Relaxed point defects in Ba2SnHfO6 (P4/mmm)

Each is one defect in a periodic cell, named by the atoms that it adds and removes. Nearby atoms may have rearranged, and its site needn't be the most stable one. Unless it was free, the lattice is the bulk crystal's, which may come from another functional.

Ba in place of one Sn atom (Ba21Hf10O60Sn9, charge -1, atomic moments summing to 0.9 μB), relaxed in r2SCAN:
100
Lattice="-4.1606 -8.3212 0 -8.3212 4.1606 0 4.1606 0 -16.5726" pbc="T T T"
O -4.162 -6.241 -14.502
O -0.071 -5.971 -14.489
Ba -8.322 -4.157 -14.537
Sn -4.044 -4.171 -14.5
O -5.971 -4.128 -14.467
O -2.064 -4.11 -14.514
Sn 0.018 -4.044 -14.503
O -4.098 -2.096 -14.511
O -0.07 -2.064 -14.51
Sn -4.179 -0.115 -14.508
O -2.099 -0.053 -14.511
O -6.241 0.002 -14.5
Sn -0.119 0.01 -14.509
O 1.807 -0.037 -14.485
O -4.09 1.813 -14.488
Ba -2.073 -6.249 -12.451
Ba -2.088 2.094 -12.454
O -4.062 -4.164 -12.394
O 0.01 -4.068 -12.396
Ba -6.249 -2.089 -12.443
Ba -2.081 -2.08 -12.409
O -4.174 -0.087 -12.398
O -0.089 0.007 -12.401
Ba -6.228 2.092 -12.448
O -8.321 -4.168 -12.192
Hf 0.006 -4.152 -10.351
Hf -4.164 -0.006 -10.351
Hf -0.007 0.005 -10.36
O -4.161 -6.24 -10.334
O -6.226 -4.165 -10.285
Hf -4.153 -4.165 -10.35
O -2.068 -4.161 -10.305
O -8.314 -2.065 -10.289
O -4.165 -2.089 -10.309
O 0.003 -2.068 -10.308
O -6.241 0.002 -10.332
O -2.091 0.002 -10.311
O 2.067 0.008 -10.286
O -4.168 2.068 -10.282
Hf -8.32 -4.157 -10.243
Ba -2.086 -6.223 -8.278
O -4.143 -4.169 -8.265
Ba -6.228 -2.07 -8.273
Ba -2.086 -2.084 -8.283
O -8.312 0.013 -8.266
O -4.174 -0.016 -8.266
O -0.019 0.012 -8.278
Ba -6.251 2.067 -8.278
Ba -2.075 2.071 -8.278
O -8.318 -4.156 -8.211
O -4.163 -6.24 -6.213
O -10.404 -4.161 -6.205
Hf -8.323 -4.161 -6.172
O -6.24 -4.159 -6.206
Hf -4.164 -4.16 -6.21
O -2.081 -4.161 -6.21
O -8.324 -2.081 -6.205
O -4.163 -2.08 -6.213
O -0.001 -2.08 -6.214
Hf -8.323 0 -6.211
O -6.244 -0.001 -6.212
Hf -4.161 -0.001 -6.212
O -2.085 0 -6.214
Hf -0.001 -0.001 -6.243
O -4.161 2.079 -6.206
O -0.009 0.004 -4.195
Ba -6.25 -6.232 -4.132
O -8.299 -4.17 -4.13
O -4.157 -4.139 -4.146
Ba -10.395 -2.064 -4.133
Ba -6.238 -2.076 -4.125
Ba -2.097 -2.092 -4.139
O -8.326 -0.024 -4.148
O -4.188 0.003 -4.148
Ba -6.238 2.06 -4.133
O -4.161 -6.22 -2.154
O -10.383 -4.164 -2.165
O -2.106 0.001 -2.158
Sn -0.005 -0.002 -2.214
O -8.329 2.055 -2.171
Sn -8.315 -4.167 -2.08
O -6.236 -4.163 -2.104
Sn -4.159 -4.15 -2.09
O -2.083 -4.163 -2.104
O -8.329 -2.092 -2.112
O -4.158 -2.072 -2.114
Sn -8.328 -0.013 -2.092
O -6.252 0 -2.114
Sn -4.173 0.005 -2.091
O -4.162 2.08 -2.099
O 0.017 -0.016 -0.28
Ba -6.243 -2.08 -0.051
O -8.342 -0.063 -0.051
Ba -6.238 -6.25 -0.018
O -8.27 -4.176 -0.041
O -4.141 -4.097 -0.047
Ba -10.411 -2.086 -0.027
Ba -2.073 -2.073 -0.029
O -4.227 0.01 -0.049
Ba -6.252 2.083 -0.019

Hf in place of one O atom (Ba20Hf11O59Sn10, charge +2), loosely relaxed in r2SCAN:
100
Lattice="-4.1606 -8.3212 0 -8.3212 4.1606 0 4.1606 0 -16.5726" pbc="T T T"
Hf -3.338 3.304 -16.567
O -6.158 -4.354 -15.096
O -3.957 1.975 -15.087
Sn -4.137 -0.041 -14.559
O -4.08 -6.3 -14.472
Sn -4.147 -4.179 -14.546
O -0.004 -2.08 -14.516
O -2.037 -0.116 -14.536
O -6.221 0.1 -14.52
O -2.08 -4.134 -14.412
Sn -0.005 -4.086 -14.438
Sn -8.556 -3.917 -14.375
O -4.274 -2.116 -14.427
Sn 0.019 -0.067 -14.366
O 0.019 -6.076 -14.33
O 1.975 -0.039 -14.085
O -4.327 -4.19 -12.49
O -4.147 0.141 -12.508
Ba -2.102 2.09 -12.462
O -8.186 -4.186 -12.445
O 0.006 -4.037 -12.389
Ba -2.136 -2.072 -12.417
Ba -6.244 -2.001 -12.4
O -0.167 -0.034 -12.36
Ba -2.168 -6.139 -12.348
Ba 2.046 -2.104 -12.337
O -4.206 -6.207 -10.373
Hf -4.225 -4.128 -10.365
O -2.131 -4.119 -10.39
O -8.373 -2.049 -10.385
O -4.192 -2.043 -10.431
O -6.269 0.008 -10.366
Hf -4.178 0.043 -10.362
O 2.049 0.04 -10.401
O -4.203 2.119 -10.36
Hf -8.352 -4.122 -10.334
O -6.281 -4.118 -10.32
Hf -0.039 -4.127 -10.335
O -0.015 -2.052 -10.285
O -2.124 0.038 -10.322
Hf -0.044 0.024 -10.327
Ba -6.283 -6.204 -8.289
Ba -2.125 -6.2 -8.284
O -0.054 -4.161 -8.267
O -8.367 -4.103 -8.278
O -4.195 -4.134 -8.311
Ba -2.117 -2.052 -8.298
Ba -6.279 -2.042 -8.291
O -4.191 0.038 -8.32
O -0.038 0.057 -8.264
Ba -6.276 2.113 -8.28
O -4.181 -2.049 -6.287
O -6.287 0.043 -6.267
Hf -4.203 0.026 -6.256
O -4.211 -6.205 -6.187
O -2.109 -4.155 -6.209
O -10.44 -4.117 -6.246
Hf -8.386 -4.125 -6.214
O -6.293 -4.119 -6.194
Hf -4.203 -4.123 -6.242
O -0.043 -2.047 -6.217
Hf -8.341 0.041 -6.218
O -2.113 0.037 -6.168
Hf -0.031 0.037 -6.229
O -4.203 2.117 -6.219
O -8.352 -2.043 -6.14
Ba -2.082 -6.165 -4.175
Ba -6.33 -6.138 -4.23
O -4.158 -4.038 -4.187
Ba -6.299 -2.071 -4.163
Ba -2.116 -2.106 -4.242
O -4.334 -0.028 -4.221
O -8.484 -4.194 -4.09
O 0.14 -0.03 -4.12
O -8.306 0.138 -4.071
Ba -6.262 2.089 -4.116
O -2.186 -0.04 -2.495
O -4.142 -6.079 -2.244
O -6.244 -4.133 -2.165
Sn -4.143 -0.069 -2.216
Sn -0.235 0.239 -2.192
Sn -4.171 -4.088 -2.139
O -2.063 -4.062 -2.059
O -8.436 -2.117 -2.15
O -4.164 -2.083 -2.064
O -4.081 2.019 -2.106
Sn -8.312 -4.183 -2.032
O -6.2 -0.117 -2.041
Sn -8.301 -0.036 -2.019
O -10.322 -4.354 -1.48
O -8.117 1.978 -1.489
Ba -6.181 -6.126 -0.002
O -7.978 -4.214 -0.003
O -4.176 -4.184 -0.002
Ba -6.216 -2.17 -0.002
Ba -2.24 -2.206 -0.002
Ba -10.373 -1.903 -0.001
O -8.282 -0.365 -0.003
O -3.815 -0.111 -0.004
Ba -5.587 1.483 -0.001

Hf in place of one O atom (Ba20Hf11O59Sn10, charge +4), loosely relaxed in r2SCAN:
100
Lattice="-4.1606 -8.3212 0 -8.3212 4.1606 0 4.1606 0 -16.5726" pbc="T T T"
Ba -6.181 -1.859 -16.558
Hf -3.349 3.334 -16.306
O -6.199 -4.323 -15.019
O -3.975 2.028 -15.002
O -2.08 -0.084 -14.575
O -4.144 -6.281 -14.533
Sn -4.145 -4.178 -14.545
O -2.099 -4.142 -14.485
O -4.273 -2.106 -14.512
O -0.044 -2.061 -14.522
Sn -4.151 -0.039 -14.541
O -6.222 0.127 -14.532
O 0.045 -6.047 -14.388
Sn -0.025 -4.062 -14.445
Sn -0.045 -0.04 -14.375
Sn -8.649 -3.816 -14.289
O 1.92 -0.015 -14.163
O -4.311 -4.168 -12.501
O -4.154 0.126 -12.506
O -8.224 -4.159 -12.422
O -0.018 -4.048 -12.407
Ba -2.14 -2.068 -12.398
Ba -6.24 -1.991 -12.374
O -0.183 -0.004 -12.382
Ba -2.12 2.112 -12.427
Ba -2.215 -6.106 -12.302
Ba 2.026 -2.094 -12.328
O -4.207 -6.197 -10.38
Hf -4.231 -4.119 -10.357
O -2.134 -4.117 -10.379
O -8.375 -2.045 -10.381
O -4.197 -2.041 -10.422
O -6.268 0.012 -10.373
Hf -4.176 0.044 -10.366
Hf -0.047 0.025 -10.351
O 2.047 0.046 -10.401
O -4.205 2.121 -10.357
Hf -8.359 -4.115 -10.318
O -6.284 -4.111 -10.335
Hf -0.036 -4.127 -10.346
O -0.019 -2.052 -10.306
O -2.126 0.037 -10.328
Ba -6.271 -6.213 -8.307
Ba -2.116 -6.203 -8.299
O -0.021 -4.179 -8.271
O -8.336 -4.106 -8.269
O -4.198 -4.134 -8.298
Ba -2.11 -2.068 -8.318
Ba -6.264 -2.049 -8.289
O -4.193 0.013 -8.309
O -0.024 0.048 -8.303
Ba -6.262 2.098 -8.303
O -10.412 -4.133 -6.279
O -0.016 -2.072 -6.265
Hf -4.158 0.001 -6.267
Hf -0.006 0.01 -6.301
O -4.188 -6.235 -6.204
Hf -4.19 -4.159 -6.242
O -2.092 -4.161 -6.199
Hf -8.363 -4.135 -6.226
O -6.272 -4.145 -6.155
O -4.167 -2.078 -6.22
Hf -8.324 0.029 -6.242
O -6.248 0.017 -6.193
O -2.081 0.009 -6.208
O -4.174 2.097 -6.206
O -8.329 -2.055 -6.122
Ba -2.12 -2.129 -4.263
Ba -6.296 -6.18 -4.242
Ba -2.055 -6.168 -4.235
Ba -6.246 -2.085 -4.183
O 0.177 -0.115 -4.206
O -4.119 -0.022 -4.185
Ba -6.188 2.014 -4.243
O -8.512 -4.2 -4.074
O -4.132 -4.193 -4.143
O -8.326 0.173 -4.068
Sn -0.044 0.083 -2.32
Sn -4.066 -0.092 -2.198
Sn -8.298 -4.176 -2.065
O -6.229 -4.187 -2.145
Sn -4.16 -4.161 -2.117
O -8.411 -2.126 -2.125
O -4.151 -2.109 -2.12
Sn -8.307 -0.055 -2.065
O -6.207 -0.061 -2.132
O -2.018 -0.015 -2.112
O -4.11 2.03 -2.117
O -4.117 -6.259 -2.002
O -2.055 -4.09 -2.046
O -10.604 -4.211 -1.426
O -8.266 2.312 -1.433
Ba -5.663 1.471 -0.106
Ba -6.212 -6.143 -0.044
O -8.125 -4.238 -0.047
O -4.185 -4.168 -0.017
Ba -6.241 -2.174 -0.024
Ba -2.283 -2.189 0.001
O -8.233 -0.175 -0.048
O -3.921 -0.139 -0.032

Hf in place of one O atom (Ba20Hf11O59Sn10, charge +6), loosely relaxed in r2SCAN:
100
Lattice="-4.1606 -8.3212 0 -8.3212 4.1606 0 4.1606 0 -16.5726" pbc="T T T"
O -0.063 -8.132 -16.562
O -4.108 0.049 -16.569
O 0.068 0.039 -16.568
Sn -8.263 -4.371 -14.653
Sn -0.079 -4.034 -14.664
O -2.074 -4.25 -14.623
Sn -4.181 -4.153 -14.582
O -4.07 -2.12 -14.583
O 0.045 -2.043 -14.552
O -6.345 -0.314 -14.615
Sn -4.084 -0.097 -14.569
Sn 0.015 0.032 -14.554
O -6.291 -4.114 -14.502
O -4.175 -6.23 -14.436
O -2.023 0.017 -14.4
O -4.288 1.992 -14.373
O 2.17 -0.001 -14.3
O -8.394 -3.589 -12.697
Ba -6.409 1.214 -12.654
O -0.086 -4.374 -12.618
O -4.168 -4.055 -12.489
Ba -6.139 -2.183 -12.451
Ba -2.075 -2.048 -12.471
O -4.175 -0.112 -12.493
O 0.377 -0.083 -12.453
Ba -2.085 2.098 -12.458
Ba -2.243 -5.787 -12.447
Hf 2.432 -0.363 -12.175
O -4.64 2.582 -11.068
O -2.038 -7.866 -10.461
O 0.122 -2.013 -10.481
O -2.096 0.117 -10.488
O -4.215 -6.189 -10.447
O -6.228 -4.177 -10.417
O -2.064 -4.079 -10.388
Hf -4.18 -0.1 -10.363
O -6.223 0.022 -10.394
Hf -4.143 -4.147 -10.292
O -8.202 -1.983 -10.254
O -4.164 -2.045 -10.328
Hf -0.092 0.073 -10.29
Hf -0.01 -4.1 -10.238
Hf -8.146 -3.941 -10.136
O -4.129 0.18 -8.376
O -8.296 -4.248 -8.264
O -4.155 -4.148 -8.303
O -0.004 -4.058 -8.289
O 0.031 0.032 -8.331
Ba -2.093 -6.169 -8.157
Ba -2.073 -2.053 -8.17
Ba -6.241 2.108 -8.209
Ba -6.186 -6.216 -8.13
Ba -6.183 -1.982 -8.128
O -8.302 -2.043 -6.265
O -4.131 -2.03 -6.29
O -6.218 0.044 -6.26
O -2.058 0.037 -6.26
O -4.151 -6.206 -6.229
O -10.381 -4.117 -6.248
O -6.228 -4.112 -6.226
Hf -4.15 -4.118 -6.175
O -2.064 -4.118 -6.225
O 0.023 -2.044 -6.24
Hf -8.307 0.042 -6.159
Hf 0.028 0.023 -6.169
Hf -4.134 0.055 -6.182
O -4.138 2.118 -6.177
Hf -8.308 -4.127 -6.127
O 0.014 -0.007 -4.152
Ba -6.226 -6.223 -4.124
Ba -2.07 -6.207 -4.123
O -8.321 -4.112 -4.12
O -4.149 -4.101 -4.146
Ba -6.223 -2.05 -4.113
Ba -2.068 -2.057 -4.128
O -8.295 0.039 -4.126
O -4.14 -0.02 -4.146
Ba -6.222 2.096 -4.118
O -4.153 -6.236 -2.142
O -10.404 -4.168 -2.067
Sn -4.159 -4.165 -2.118
Sn -8.32 -4.147 -2.091
O -6.239 -4.145 -2.071
O -2.068 -4.133 -2.058
O -8.31 -2.057 -2.056
Sn -8.302 0.025 -2.086
O -6.216 0.011 -2.058
Sn -4.137 -0.004 -2.098
O -2.061 -0.015 -2.077
Sn 0.013 0.018 -2.118
O -4.146 2.081 -2.093
O -4.149 -2.088 -2.004
O -8.304 2.11 -2.001
Ba -6.31 -6.219 -0.169
Ba -10.337 -2.077 -0.161
Ba -6.254 -2.063 -0.122
Ba -2.084 -2.106 -0.141
Ba -6.168 2.041 -0.127
O -4.175 -4.337 -0.037
O -8.362 -4.201 -0.027

Hf in place of one O atom (Ba20Hf11O59Sn10, charge -2), loosely relaxed in r2SCAN:
100
Lattice="-4.1606 -8.3212 0 -8.3212 4.1606 0 4.1606 0 -16.5726" pbc="T T T"
O 1.981 0.016 -14.554
O -4.177 -6.224 -14.456
Sn -8.182 -4.155 -14.528
O -2.085 -4.113 -14.479
O -4.153 -2.081 -14.477
O 0.008 -2.078 -14.537
O -6.232 -0.036 -14.461
O -2.082 -0.035 -14.524
Sn -0.059 0.004 -14.472
Sn -0.003 -4.175 -14.409
Sn -4.161 -4.135 -14.423
Sn -4.146 -0.026 -14.442
O -6.164 -4.149 -14.291
O -4.089 1.988 -14.259
O 0.029 -6.182 -14.159
Ba -6.207 2.091 -12.462
Ba -2.067 -6.264 -12.44
O -8.37 -4.197 -12.416
O -4.079 -4.134 -12.361
O -0.007 -4.017 -12.351
Ba -6.226 -2.068 -12.4
Ba -2.068 -2.081 -12.416
O -4.137 -0.103 -12.36
O 0.007 -0.022 -12.391
Ba -2.075 2.072 -12.414
Hf -8.312 -4.165 -10.385
O -6.23 -4.163 -10.364
O -8.308 -2.076 -10.366
O -4.146 2.074 -10.356
O -4.15 -6.245 -10.33
Hf -4.139 -4.167 -10.337
O -2.062 -4.169 -10.298
Hf 0.013 -4.148 -10.337
O -4.14 -2.089 -10.267
O 0.007 -2.067 -10.269
O -6.227 0.005 -10.326
Hf -4.148 -0.007 -10.338
O -2.066 -0.001 -10.317
Hf 0.011 -0.002 -10.336
O 2.088 0.002 -10.338
Ba -6.229 -6.242 -8.288
Ba -2.069 -6.248 -8.29
O -8.321 -4.173 -8.313
O -4.155 -4.197 -8.288
Ba -6.233 -2.083 -8.295
Ba -2.065 -2.076 -8.275
O -8.294 -0.005 -8.285
O -4.149 0.03 -8.281
O 0.018 0.026 -8.269
Ba -6.227 2.085 -8.288
O -6.226 -4.165 -6.281
O -2.068 -4.152 -6.256
O -8.303 -2.089 -6.298
O -4.158 -2.068 -6.305
O -4.15 2.08 -6.251
O -4.144 -6.236 -6.195
O -10.389 -4.165 -6.215
Hf -8.301 -4.164 -6.247
Hf -4.149 -4.148 -6.236
O 0.014 -2.085 -6.236
Hf -8.309 -0.007 -6.232
O -6.227 0 -6.239
Hf -4.151 0 -6.229
O -2.07 0.003 -6.238
Hf 0.01 0.001 -6.193
O -8.239 -4.138 -4.22
O -4.167 -4.02 -4.224
Ba -10.386 -2.069 -4.175
Ba -6.23 -2.083 -4.155
O -8.303 -0.099 -4.211
O -4.145 -0.022 -4.177
O -0.044 -0.04 -4.161
Ba -6.236 2.077 -4.158
Ba -6.228 -6.261 -4.136
Ba -2.043 -2.069 -4.11
O -4.134 -6.184 -2.415
O -10.323 -4.146 -2.284
O -8.25 1.99 -2.311
Sn -4.164 -4.175 -2.166
Sn -8.322 -4.134 -2.155
O -2.071 -4.198 -2.111
O -6.246 -4.113 -2.096
O -8.312 -2.079 -2.098
Sn -8.306 -0.025 -2.13
O -6.241 -0.034 -2.052
Sn -4.217 0.005 -2.098
O -4.178 2.098 -2.117
O -4.15 -2.078 -2.036
O -2.176 0.016 -2.019
Sn 0.14 0.007 -2.047
Ba -6.411 -5.699 -0.003
O -4.158 -4.298 -0.001
O -8.4 -4.08 -0.002
Ba -2.193 -2.635 0
Ba -10.391 -2.108 0
Ba -6.257 -2.03 -0.001
O -8.306 -0.021 0
Hf -1.678 0.01 -0.001
O -4.069 0.076 0.001
Ba -6.28 2.044 0

Hf in place of one O atom (Ba20Hf11O59Sn10, charge -4), loosely relaxed in r2SCAN:
100
Lattice="-4.1606 -8.3212 0 -8.3212 4.1606 0 4.1606 0 -16.5726" pbc="T T T"
Ba -2.049 -6.261 -16.543
Ba 2.134 -2.047 -16.529
O -4.179 4.141 -16.51
O 0.02 -6.135 -14.681
O -4.074 1.934 -14.651
O -6.177 -4.108 -14.626
O -2.079 -4.068 -14.613
Sn 0.02 -4.13 -14.59
O -6.205 -0.081 -14.622
Sn -4.112 -0.071 -14.553
O 1.932 0.106 -14.556
O -4.255 -6.198 -14.498
Sn -4.169 -4.131 -14.529
O -4.136 -2.092 -14.475
O 0.035 -2.082 -14.467
O -2.067 -0.083 -14.481
Sn -0.064 0.014 -14.531
Sn -8.22 -4.167 -14.331
Ba -2.111 -5.585 -12.455
Ba -6.319 -2.11 -12.473
Ba -2.029 -2.047 -12.451
Ba -6.144 1.365 -12.45
Ba -2.099 2.061 -12.461
O 0.002 -4.18 -12.361
O -4.274 -4.041 -12.397
O -3.96 -0.066 -12.368
O 0.045 0.021 -12.403
Hf 2.298 -0.025 -12.441
O -6.237 -4.141 -10.411
O -4.176 -6.216 -10.319
Hf -8.258 -4.167 -10.325
Hf 0.025 -4.171 -10.27
Hf -4.184 -4.13 -10.335
O -2.08 -4.106 -10.254
O -4.143 -2.088 -10.258
O 0.029 -2.082 -10.302
Hf -4.089 -0.02 -10.29
O -2.04 -0.048 -10.271
Hf 0.016 -0.001 -10.345
O 2.091 -0.002 -10.314
O -6.201 -0.048 -10.229
O -4.045 2.019 -10.159
O -8.26 -2.035 -10.129
Ba -2.072 -6.258 -8.29
O -4.223 -4.161 -8.277
Ba -6.231 -2.073 -8.265
Ba -2.061 -2.079 -8.265
O 0.043 0.011 -8.264
Ba -6.208 2.093 -8.288
Ba -2.067 2.068 -8.266
O -8.465 -4.172 -8.229
O 0.002 -4.086 -8.238
O -4.125 -0.07 -8.236
O -2.082 -4.166 -6.254
O -4.155 -6.24 -6.227
O -10.412 -4.155 -6.166
Hf -8.323 -4.164 -6.213
O -6.244 -4.162 -6.235
Hf -4.157 -4.162 -6.215
O -8.316 -2.074 -6.223
O -4.147 -2.089 -6.19
O 0.003 -2.07 -6.204
Hf -8.318 0.007 -6.2
O -6.237 -0.006 -6.222
Hf -4.151 -0.001 -6.201
O -2.073 0.007 -6.228
Hf 0.009 0.003 -6.198
O -4.155 2.072 -6.236
O -8.33 -4.193 -4.18
O -4.156 -4.19 -4.194
O -8.338 0.02 -4.184
O -4.135 0.021 -4.177
O -0.029 0.008 -4.16
Ba -6.235 -6.242 -4.093
Ba -10.405 -2.098 -4.101
Ba -6.24 -2.087 -4.119
Ba -2.07 -2.068 -4.096
Ba -6.24 2.095 -4.101
O -8.315 -2.088 -2.181
O -4.164 -2.063 -2.182
O -6.239 0.005 -2.163
O -4.155 -6.233 -2.082
O -10.403 -4.171 -2.096
Sn -8.311 -4.168 -2.087
O -6.229 -4.157 -2.139
O -2.07 -4.153 -2.127
Sn -4.147 -4.144 -2.104
Sn -8.317 -0.012 -2.093
Sn -4.167 0.004 -2.085
O -2.088 -0.001 -2.069
O -8.32 2.071 -2.086
O -4.154 2.073 -2.109
Sn -0.004 0 -2.035
O -4.151 -4.032 -0.063
Ba -6.232 -2.097 -0.057
O -8.283 -4.134 -0.018
Ba -10.427 -2.094 -0.02
O -8.269 -0.129 -0.045
O -4.229 -0.018 -0.022
Ba -6.262 2.107 -0.01

Hf in place of one O atom (Ba20Hf11O59Sn10, charge +3, atomic moments summing to 0.8 μB), relaxed in r2SCAN:
100
Lattice="-4.1606 -8.3212 0 -8.3212 4.1606 0 4.1606 0 -16.5726" pbc="T T T"
Hf -3.351 3.324 -16.399
O -6.177 -4.331 -15.08
O -3.98 1.998 -15.055
Sn -4.144 -4.18 -14.55
O -2.069 -0.095 -14.562
Sn -4.15 -0.043 -14.552
O -4.127 -6.286 -14.505
O -2.093 -4.135 -14.452
O -4.28 -2.113 -14.478
O -0.025 -2.067 -14.515
O -6.225 0.112 -14.529
O 0.027 -6.059 -14.36
Sn -0.02 -4.071 -14.446
Sn -0.027 -0.049 -14.371
Sn -8.624 -3.856 -14.317
O 1.932 -0.011 -14.103
O -4.323 -4.178 -12.501
O -4.153 0.134 -12.511
O -8.206 -4.169 -12.428
O -0.009 -4.044 -12.402
Ba -2.14 -2.068 -12.408
Ba -6.242 -1.995 -12.384
O -0.191 -0.015 -12.372
Ba -2.113 2.101 -12.44
Ba -2.2 -6.116 -12.319
Ba 2.026 -2.1 -12.33
O -4.209 -6.201 -10.377
Hf -4.229 -4.122 -10.36
O -2.133 -4.115 -10.384
O -8.376 -2.046 -10.38
O -4.196 -2.041 -10.427
O -6.269 0.01 -10.371
Hf -4.179 0.043 -10.364
O 2.046 0.043 -10.402
O -4.205 2.121 -10.359
Hf -8.358 -4.117 -10.322
O -6.284 -4.113 -10.327
Hf -0.037 -4.127 -10.343
O -0.019 -2.051 -10.297
O -2.127 0.038 -10.32
Hf -0.047 0.026 -10.342
Ba -6.275 -6.209 -8.296
Ba -2.118 -6.199 -8.289
O -0.032 -4.167 -8.27
O -8.352 -4.106 -8.271
O -4.197 -4.135 -8.303
Ba -2.114 -2.062 -8.305
Ba -6.271 -2.046 -8.287
O -4.194 0.023 -8.313
O -0.026 0.052 -8.284
Ba -6.266 2.104 -8.291
O -10.423 -4.128 -6.26
Hf -4.175 0.011 -6.258
Hf -0.013 0.022 -6.264
O -4.194 -6.223 -6.194
O -2.097 -4.157 -6.203
Hf -8.369 -4.131 -6.214
O -6.279 -4.136 -6.172
Hf -4.193 -4.142 -6.236
O -4.172 -2.066 -6.249
O -0.026 -2.059 -6.243
Hf -8.331 0.035 -6.227
O -6.262 0.031 -6.217
O -2.091 0.021 -6.195
O -4.184 2.105 -6.21
O -8.336 -2.049 -6.132
Ba -6.299 -6.174 -4.222
Ba -2.065 -6.163 -4.201
O -4.142 -4.125 -4.16
Ba -6.271 -2.078 -4.164
Ba -2.117 -2.109 -4.246
O 0.156 -0.083 -4.155
O -4.195 -0.026 -4.198
Ba -6.214 2.045 -4.193
O -8.492 -4.195 -4.083
O -8.317 0.159 -4.071
O -2.081 -0.057 -2.251
O -6.24 -4.173 -2.155
Sn -4.097 -0.084 -2.202
Sn -0.086 0.121 -2.24
O -4.114 -6.182 -2.119
Sn -8.325 -4.172 -2.052
Sn -4.167 -4.132 -2.126
O -2.06 -4.069 -2.053
O -8.415 -2.107 -2.135
O -4.171 -2.1 -2.091
O -6.197 -0.077 -2.094
O -4.09 2.022 -2.111
Sn -8.301 -0.01 -2.043
O -10.461 -4.282 -1.507
O -8.185 2.139 -1.507
Ba -5.632 1.487 -0.07
Ba -6.194 -6.14 -0.049
O -8.058 -4.231 -0.03
O -4.181 -4.175 -0.01
Ba -6.239 -2.177 -0.024
Ba -2.268 -2.197 -0.009
Ba -10.353 -1.874 -0.006
O -8.254 -0.261 -0.027
O -3.882 -0.123 -0.006

Hf in place of one O atom (Ba20Hf11O59Sn10, charge +5, atomic moments summing to 0.7 μB), loosely relaxed in r2SCAN:
100
Lattice="-4.1606 -8.3212 0 -8.3212 4.1606 0 4.1606 0 -16.5726" pbc="T T T"
O 0.091 0.019 -16.559
Sn -0.08 -4.179 -14.66
Sn -8.273 -4.221 -14.643
Sn -4.179 -4.151 -14.58
O -2.103 -4.223 -14.605
O -4.071 -2.103 -14.581
O -6.279 -0.289 -14.634
Sn -4.081 -0.064 -14.578
O -6.264 -4.114 -14.486
O 0.028 -2.122 -14.546
Sn 0.019 -0.005 -14.539
O -4.17 -6.248 -14.434
O -2.019 0.01 -14.403
O -4.244 2.075 -14.377
O 2.148 -0.026 -14.228
Ba -6.42 1.21 -12.703
Ba -2.233 -5.815 -12.46
O -0.089 -4.355 -12.531
O -4.164 -4.054 -12.474
O -8.393 -3.652 -12.514
Ba -6.142 -2.181 -12.467
Ba -2.072 -2.061 -12.493
O -4.167 -0.092 -12.496
Ba -2.1 2.113 -12.484
O 0.352 -0.096 -12.426
Hf 2.419 -0.417 -12.114
O -4.669 2.508 -10.979
O 0.116 -2.004 -10.458
O -2.108 0.137 -10.482
O -2.06 -7.889 -10.418
O -4.213 -6.181 -10.442
O -6.222 -4.172 -10.405
O -2.068 -4.08 -10.38
Hf -4.192 -0.07 -10.379
O -6.234 0.012 -10.407
Hf -4.137 -4.136 -10.309
Hf -0.01 -4.099 -10.261
O -4.165 -2.028 -10.334
Hf -0.109 0.083 -10.291
O -8.216 -1.985 -10.191
Hf -8.14 -3.946 -10.145
O -4.136 0.19 -8.379
O -8.294 -4.26 -8.262
O -4.154 -4.139 -8.306
O -0.004 -4.042 -8.289
O 0.016 0.038 -8.324
Ba -2.087 -6.162 -8.174
Ba -2.073 -2.05 -8.186
Ba -6.244 2.117 -8.234
Ba -6.19 -6.207 -8.142
Ba -6.182 -1.975 -8.147
O -10.383 -4.113 -6.255
O -8.303 -2.041 -6.279
O -4.13 -2.025 -6.297
O -6.218 0.047 -6.27
O -2.061 0.043 -6.266
O -4.154 -6.2 -6.236
O -6.227 -4.106 -6.231
Hf -4.149 -4.113 -6.189
O -2.064 -4.114 -6.23
O 0.021 -2.039 -6.236
Hf -8.305 0.046 -6.175
Hf 0.026 0.028 -6.179
Hf -4.136 0.061 -6.192
O -4.136 2.123 -6.177
Hf -8.308 -4.123 -6.139
O -4.146 -4.101 -4.158
O -4.148 -0.01 -4.156
O 0.014 0.007 -4.163
Ba -6.228 -6.221 -4.125
Ba -2.067 -6.206 -4.125
O -8.321 -4.107 -4.127
Ba -2.067 -2.054 -4.133
Ba -6.22 -2.046 -4.118
O -8.284 0.023 -4.139
Ba -6.222 2.096 -4.123
O -4.15 -6.235 -2.142
O -10.398 -4.167 -2.085
Sn -4.154 -4.158 -2.131
Sn -8.318 -4.147 -2.093
O -6.24 -4.148 -2.087
O -2.06 -4.136 -2.075
O -8.305 -2.057 -2.057
Sn -8.296 0.022 -2.093
O -6.209 0.012 -2.057
Sn -4.137 -0.002 -2.099
O -2.067 -0.007 -2.101
Sn 0.012 0.01 -2.131
O -8.303 2.098 -2.059
O -4.148 2.08 -2.093
O -4.145 -2.078 -2.04
Ba -6.297 -6.225 -0.167
Ba -10.343 -2.077 -0.161
O -4.172 -4.271 -0.076
Ba -6.234 -2.079 -0.101
Ba -2.077 -2.114 -0.121
Ba -6.184 2.057 -0.106
O -4.226 -8.241 -0.046
O -8.36 -4.201 -0.033
O -8.257 0.068 -0.009
